Relaxed structures from a DFT study of CCN adsorbed on Si-terminated MnP-type RhSi(011) (axes b < a < c)

They can include metastable forms and reference structures, such as a clean host or a free molecule. Learned potentials proposed many of the starting structures, and made any amorphous part.

A slab (C2NRh48Si48), relaxed in rev-vdW-DF2 with the first 48 atoms held:
99
Lattice="13.2151 0 0 -5.5688 11.9845 0 0 0 22.5" pbc="T T F"
Si 12.645 1.027 6
Si 5.431 1.414 6
Si 7.949 4.023 6
Si 0.735 4.41 6
Si 3.253 7.019 6
Si 9.255 7.406 6
Si -1.443 10.016 6
Si 4.559 10.403 6
Rh 10.353 0.718 6.726
Rh 1.421 2.201 6.726
Rh 5.657 3.714 6.726
Rh 9.94 5.197 6.726
Rh 0.961 6.71 6.726
Rh 5.244 8.194 6.726
Rh -3.735 9.707 6.726
Rh 0.548 11.19 6.726
Rh 3.475 0.243 6.992
Rh 7.711 1.756 6.992
Rh -1.221 3.239 6.992
Rh 3.015 4.752 6.992
Rh 7.298 6.235 6.992
Rh -1.681 7.748 6.992
Rh 2.602 9.231 6.992
Rh 6.838 10.744 6.992
Si 3.701 2.543 7.718
Si 9.702 2.93 7.718
Si -0.995 5.539 7.718
Si 5.006 5.926 7.718
Si 7.524 8.535 7.718
Si 0.31 8.922 7.718
Si 2.828 11.531 7.718
Si -4.386 11.918 7.718
Si 0.161 2.173 8.795
Si 6.162 2.559 8.795
Si 8.68 5.169 8.795
Si 1.466 5.556 8.795
Si 3.984 8.165 8.795
Si -3.23 8.552 8.795
Si -0.712 11.161 8.795
Si 5.289 11.548 8.795
Rh 6.848 0.35 9.521
Rh 11.084 1.863 9.521
Rh 2.152 3.346 9.521
Rh 6.388 4.859 9.521
Rh -2.544 6.343 9.521
Rh 1.692 7.856 9.521
Rh 5.975 9.339 9.521
Rh -3.004 10.852 9.521
Rh 4.22 1.391 9.72
Rh 8.443 2.918 9.744
Rh -0.468 4.388 9.736
Rh 3.743 5.914 9.733
Rh 8.041 7.382 9.719
Rh -0.953 8.913 9.731
Rh 3.351 10.378 9.74
Rh 7.565 11.903 9.737
Si 9.131 0.697 10.48
Si 1.913 1.085 10.502
Si 4.422 3.701 10.474
Si 10.461 4.068 10.472
Si -0.242 6.698 10.494
Si 5.745 7.077 10.48
Si 8.22 9.709 10.485
Si 1.074 10.064 10.487
Si 5.609 0.415 11.632
Si 9.42 6.41 11.631
Si -2.463 9.797 11.555
Si 11.736 0.746 11.693
Si 0.914 3.423 11.691
Si 7 3.764 11.665
Si 2.275 6.779 11.672
Si 4.744 9.444 11.683
Rh 3.326 0.169 12.212
Rh 7.69 1.536 12.251
Rh -1.381 3.131 12.256
Rh 2.998 4.559 12.255
Rh 7.118 6.13 12.25
Rh -1.74 7.556 12.252
Rh 2.4 9.112 12.292
Rh 6.872 10.53 12.335
Rh 8.822 8.575 12.411
Rh 5.008 2.615 12.479
Rh 9.236 4.14 12.486
Rh 0.311 5.655 12.518
Rh 4.522 7.148 12.493
Rh -0.212 10.123 12.463
Rh 4.128 11.605 12.502
Rh 0.743 1.104 12.555
Si 9.929 1.919 13.033
Si 5.223 4.923 13.031
Si 2.714 2.31 13.066
Si -1.977 5.307 13.06
Si 6.54 8.307 13.061
Si 1.805 11.286 13.076
Si -4.009 10.838 13.301
Si 0.549 7.93 13.382
C -1.038 8.671 13.991
C -2.038 9.423 14.47
N -3.049 10.072 14.71

A slab (C2NRh48Si48), relaxed in rev-vdW-DF2 with the first 48 atoms held:
99
Lattice="13.2151 0 0 -5.5688 11.9845 0 0 0 22.5" pbc="T T F"
Si 12.645 1.027 6
Si 5.431 1.414 6
Si 7.949 4.023 6
Si 0.735 4.41 6
Si 3.253 7.019 6
Si 9.255 7.406 6
Si -1.443 10.016 6
Si 4.559 10.403 6
Rh 10.353 0.718 6.726
Rh 1.421 2.201 6.726
Rh 5.657 3.714 6.726
Rh 9.94 5.197 6.726
Rh 0.961 6.71 6.726
Rh 5.244 8.194 6.726
Rh -3.735 9.707 6.726
Rh 0.548 11.19 6.726
Rh 3.475 0.243 6.992
Rh 7.711 1.756 6.992
Rh -1.221 3.239 6.992
Rh 3.015 4.752 6.992
Rh 7.298 6.235 6.992
Rh -1.681 7.748 6.992
Rh 2.602 9.231 6.992
Rh 6.838 10.744 6.992
Si 3.701 2.543 7.718
Si 9.702 2.93 7.718
Si -0.995 5.539 7.718
Si 5.006 5.926 7.718
Si 7.524 8.535 7.718
Si 0.31 8.922 7.718
Si 2.828 11.531 7.718
Si -4.386 11.918 7.718
Si 0.161 2.173 8.795
Si 6.162 2.559 8.795
Si 8.68 5.169 8.795
Si 1.466 5.556 8.795
Si 3.984 8.165 8.795
Si -3.23 8.552 8.795
Si -0.712 11.161 8.795
Si 5.289 11.548 8.795
Rh 6.848 0.35 9.521
Rh 11.084 1.863 9.521
Rh 2.152 3.346 9.521
Rh 6.388 4.859 9.521
Rh -2.544 6.343 9.521
Rh 1.692 7.856 9.521
Rh 5.975 9.339 9.521
Rh -3.004 10.852 9.521
Rh 4.223 1.396 9.732
Rh 8.44 2.923 9.736
Rh -0.47 4.391 9.734
Rh 8.06 7.393 9.696
Rh -0.952 8.914 9.733
Rh 3.351 10.38 9.729
Rh 7.569 11.906 9.733
Rh 3.762 5.949 9.783
Si 5.787 7.089 10.442
Si 9.123 0.708 10.48
Si 1.93 1.081 10.488
Si 4.446 3.7 10.494
Si 10.448 4.077 10.476
Si -0.278 6.701 10.476
Si 8.251 9.689 10.5
Si 1.054 10.071 10.483
Si 2.268 6.761 11.644
Si 5.608 0.459 11.664
Si 11.71 0.778 11.668
Si 0.918 3.449 11.665
Si 6.966 3.802 11.709
Si 9.416 6.456 11.652
Si 4.771 9.438 11.663
Si -2.4 9.78 11.675
Rh 7.114 6.146 12.125
Rh 3.023 4.546 12.222
Rh 2.436 9.146 12.248
Rh 3.306 0.164 12.264
Rh 7.705 1.577 12.257
Rh -1.385 3.16 12.254
Rh -1.693 7.568 12.255
Rh 6.831 10.55 12.259
Rh 4.471 7.13 12.416
Rh 0.716 1.167 12.506
Rh 5.016 2.632 12.514
Rh 9.224 4.155 12.486
Rh 0.31 5.63 12.497
Rh 8.822 8.614 12.521
Rh -0.161 10.152 12.504
Rh 4.138 11.618 12.493
Si 9.934 1.943 13.033
Si -2.002 5.335 13.033
Si 0.525 7.942 13.041
Si 1.838 11.33 13.037
Si 2.714 2.347 13.077
Si -4.171 10.924 13.063
Si 5.237 4.903 13.306
Si 6.561 8.305 13.263
C 5.251 7.86 14.433
C 5.16 6.625 14.881
N 5.08 5.397 15.05

A slab (C2NRh48Si48), relaxed in rev-vdW-DF2 with the first 48 atoms held:
99
Lattice="13.2151 0 0 -5.5688 11.9845 0 0 0 22.5" pbc="T T F"
Si 12.645 1.027 6
Si 5.431 1.414 6
Si 7.949 4.023 6
Si 0.735 4.41 6
Si 3.253 7.019 6
Si 9.255 7.406 6
Si -1.443 10.016 6
Si 4.559 10.403 6
Rh 10.353 0.718 6.726
Rh 1.421 2.201 6.726
Rh 5.657 3.714 6.726
Rh 9.94 5.197 6.726
Rh 0.961 6.71 6.726
Rh 5.244 8.194 6.726
Rh -3.735 9.707 6.726
Rh 0.548 11.19 6.726
Rh 3.475 0.243 6.992
Rh 7.711 1.756 6.992
Rh -1.221 3.239 6.992
Rh 3.015 4.752 6.992
Rh 7.298 6.235 6.992
Rh -1.681 7.748 6.992
Rh 2.602 9.231 6.992
Rh 6.838 10.744 6.992
Si 3.701 2.543 7.718
Si 9.702 2.93 7.718
Si -0.995 5.539 7.718
Si 5.006 5.926 7.718
Si 7.524 8.535 7.718
Si 0.31 8.922 7.718
Si 2.828 11.531 7.718
Si -4.386 11.918 7.718
Si 0.161 2.173 8.795
Si 6.162 2.559 8.795
Si 8.68 5.169 8.795
Si 1.466 5.556 8.795
Si 3.984 8.165 8.795
Si -3.23 8.552 8.795
Si -0.712 11.161 8.795
Si 5.289 11.548 8.795
Rh 6.848 0.35 9.521
Rh 11.084 1.863 9.521
Rh 2.152 3.346 9.521
Rh 6.388 4.859 9.521
Rh -2.544 6.343 9.521
Rh 1.692 7.856 9.521
Rh 5.975 9.339 9.521
Rh -3.004 10.852 9.521
Rh 4.225 1.396 9.733
Rh 8.436 2.918 9.747
Rh -0.469 4.391 9.723
Rh 3.744 5.915 9.732
Rh 8.047 7.387 9.732
Rh -0.944 8.919 9.74
Rh 3.35 10.372 9.719
Rh 7.567 11.91 9.729
Si 9.128 0.719 10.456
Si 1.922 1.087 10.476
Si 4.428 3.7 10.489
Si 10.469 4.067 10.462
Si -0.263 6.699 10.487
Si 5.753 7.071 10.48
Si 8.25 9.697 10.479
Si 1.075 10.067 10.495
Si 5.626 0.419 11.638
Si 7.001 3.788 11.638
Si 11.66 0.81 11.705
Si 0.921 3.462 11.665
Si 9.448 6.462 11.668
Si 2.317 6.792 11.674
Si 4.729 9.434 11.659
Si -2.386 9.774 11.664
Rh 3.31 0.168 12.24
Rh 7.664 1.56 12.21
Rh -1.377 3.165 12.244
Rh 6.834 10.57 12.242
Rh 3.026 4.571 12.27
Rh 7.146 6.154 12.254
Rh -1.679 7.563 12.267
Rh 2.426 9.157 12.288
Rh 9.229 4.136 12.434
Rh 4.124 11.606 12.379
Rh 0.71 1.168 12.496
Rh 5.033 2.629 12.508
Rh 0.326 5.637 12.505
Rh 4.55 7.152 12.507
Rh 8.836 8.634 12.503
Rh -0.162 10.155 12.479
Si 2.717 2.335 13.041
Si 5.25 4.94 13.049
Si -1.99 5.312 13.047
Si 6.538 8.338 13.036
Si -4.154 10.943 13.038
Si 0.545 7.94 13.065
Si 9.981 1.978 13.274
Si 1.816 11.309 13.28
C 7.268 0.814 14.327
C 8.365 1.387 14.79
N 9.461 1.931 15.012

A slab (C2NRh48Si48), relaxed in rev-vdW-DF2 with the first 48 atoms held:
99
Lattice="13.2151 0 0 -5.5688 11.9845 0 0 0 22.5" pbc="T T F"
Si 12.645 1.027 6
Si 5.431 1.414 6
Si 7.949 4.023 6
Si 0.735 4.41 6
Si 3.253 7.019 6
Si 9.255 7.406 6
Si -1.443 10.016 6
Si 4.559 10.403 6
Rh 10.353 0.718 6.726
Rh 1.421 2.201 6.726
Rh 5.657 3.714 6.726
Rh 9.94 5.197 6.726
Rh 0.961 6.71 6.726
Rh 5.244 8.194 6.726
Rh -3.735 9.707 6.726
Rh 0.548 11.19 6.726
Rh 3.475 0.243 6.992
Rh 7.711 1.756 6.992
Rh -1.221 3.239 6.992
Rh 3.015 4.752 6.992
Rh 7.298 6.235 6.992
Rh -1.681 7.748 6.992
Rh 2.602 9.231 6.992
Rh 6.838 10.744 6.992
Si 3.701 2.543 7.718
Si 9.702 2.93 7.718
Si -0.995 5.539 7.718
Si 5.006 5.926 7.718
Si 7.524 8.535 7.718
Si 0.31 8.922 7.718
Si 2.828 11.531 7.718
Si -4.386 11.918 7.718
Si 0.161 2.173 8.795
Si 6.162 2.559 8.795
Si 8.68 5.169 8.795
Si 1.466 5.556 8.795
Si 3.984 8.165 8.795
Si -3.23 8.552 8.795
Si -0.712 11.161 8.795
Si 5.289 11.548 8.795
Rh 6.848 0.35 9.521
Rh 11.084 1.863 9.521
Rh 2.152 3.346 9.521
Rh 6.388 4.859 9.521
Rh -2.544 6.343 9.521
Rh 1.692 7.856 9.521
Rh 5.975 9.339 9.521
Rh -3.004 10.852 9.521
Rh 4.222 1.384 9.72
Rh 8.439 2.922 9.729
Rh -0.471 4.392 9.734
Rh 3.74 5.915 9.747
Rh 8.05 7.387 9.723
Rh -0.952 8.911 9.732
Rh 3.351 10.383 9.732
Rh 7.575 11.916 9.741
Si 9.123 0.709 10.479
Si 1.948 1.079 10.496
Si 4.432 3.715 10.455
Si 10.441 4.084 10.476
Si -0.267 6.696 10.49
Si 5.773 7.064 10.463
Si 8.256 9.695 10.487
Si 1.057 10.067 10.48
Si 0.93 3.415 11.638
Si 2.305 6.784 11.638
Si 5.601 0.446 11.659
Si 11.702 0.785 11.664
Si 6.965 3.806 11.705
Si 9.44 6.458 11.665
Si 4.752 9.458 11.668
Si -2.379 9.789 11.674
Rh 7.707 1.582 12.242
Rh -1.386 3.164 12.24
Rh 2.967 4.557 12.209
Rh 7.142 6.16 12.244
Rh 3.299 0.169 12.29
Rh -1.67 7.567 12.27
Rh 2.45 9.15 12.255
Rh 6.84 10.559 12.267
Rh 4.997 2.618 12.379
Rh 4.533 7.132 12.434
Rh 0.711 1.167 12.48
Rh 9.229 4.164 12.496
Rh 0.338 5.625 12.508
Rh 8.845 8.633 12.505
Rh -0.146 10.149 12.508
Rh 4.14 11.631 12.503
Si 9.934 1.955 13.038
Si -1.979 5.332 13.041
Si 0.554 7.936 13.05
Si 6.529 8.308 13.047
Si 1.842 11.334 13.035
Si -4.151 10.937 13.065
Si 2.689 2.322 13.28
Si 5.285 4.973 13.274
C 2.57 3.814 14.327
C 3.669 4.383 14.79
N 4.766 4.925 15.012

A slab (C2NRh48Si48), relaxed in rev-vdW-DF2 with the first 48 atoms held:
99
Lattice="13.2151 0 0 -5.5688 11.9845 0 0 0 22.5" pbc="T T F"
Si 12.645 1.027 6
Si 5.431 1.414 6
Si 7.949 4.023 6
Si 0.735 4.41 6
Si 3.253 7.019 6
Si 9.255 7.406 6
Si -1.443 10.016 6
Si 4.559 10.403 6
Rh 10.353 0.718 6.726
Rh 1.421 2.201 6.726
Rh 5.657 3.714 6.726
Rh 9.94 5.197 6.726
Rh 0.961 6.71 6.726
Rh 5.244 8.194 6.726
Rh -3.735 9.707 6.726
Rh 0.548 11.19 6.726
Rh 3.475 0.243 6.992
Rh 7.711 1.756 6.992
Rh -1.221 3.239 6.992
Rh 3.015 4.752 6.992
Rh 7.298 6.235 6.992
Rh -1.681 7.748 6.992
Rh 2.602 9.231 6.992
Rh 6.838 10.744 6.992
Si 3.701 2.543 7.718
Si 9.702 2.93 7.718
Si -0.995 5.539 7.718
Si 5.006 5.926 7.718
Si 7.524 8.535 7.718
Si 0.31 8.922 7.718
Si 2.828 11.531 7.718
Si -4.386 11.918 7.718
Si 0.161 2.173 8.795
Si 6.162 2.559 8.795
Si 8.68 5.169 8.795
Si 1.466 5.556 8.795
Si 3.984 8.165 8.795
Si -3.23 8.552 8.795
Si -0.712 11.161 8.795
Si 5.289 11.548 8.795
Rh 6.848 0.35 9.521
Rh 11.084 1.863 9.521
Rh 2.152 3.346 9.521
Rh 6.388 4.859 9.521
Rh -2.544 6.343 9.521
Rh 1.692 7.856 9.521
Rh 5.975 9.339 9.521
Rh -3.004 10.852 9.521
Rh 4.222 1.387 9.745
Rh 8.448 2.924 9.746
Rh -0.476 4.372 9.729
Rh 3.746 5.91 9.723
Rh 8.048 7.384 9.727
Rh -0.955 8.92 9.685
Rh 3.334 10.374 9.736
Rh 7.568 11.914 9.731
Si -0.239 6.698 10.416
Si 9.121 0.698 10.479
Si 1.932 1.076 10.499
Si 4.434 3.697 10.466
Si 10.46 4.071 10.519
Si 5.749 7.075 10.469
Si 8.243 9.702 10.46
Si 1.022 10.069 10.546
Si 2.289 6.765 11.636
Si -2.379 9.818 11.617
Si 5.599 0.373 11.684
Si 11.691 0.807 11.678
Si 0.892 3.423 11.664
Si 7.022 3.771 11.671
Si 9.464 6.42 11.668
Si 4.716 9.442 11.655
Rh -1.7 7.578 12.09
Rh 3.008 4.555 12.225
Rh 7.134 6.153 12.238
Rh 6.823 10.56 12.243
Rh 3.3 0.167 12.308
Rh 7.69 1.541 12.258
Rh -1.411 3.169 12.321
Rh 2.412 9.109 12.271
Rh 0.303 5.613 12.385
Rh 0.702 1.156 12.515
Rh 5.016 2.617 12.472
Rh 9.244 4.19 12.523
Rh 4.527 7.143 12.483
Rh 8.834 8.624 12.452
Rh 4.125 11.614 12.499
Rh -0.191 10.097 12.636
Si 2.71 2.341 13.05
Si 5.239 4.927 13.015
Si 6.533 8.326 13.018
Si -4.161 10.917 13.038
Si 9.914 1.944 13.063
Si 1.827 11.281 13.105
Si -1.958 5.366 13.331
Si 0.677 7.819 13.291
C -0.902 8.473 14.06
C -1.63 7.426 14.477
N -2.083 6.328 14.868
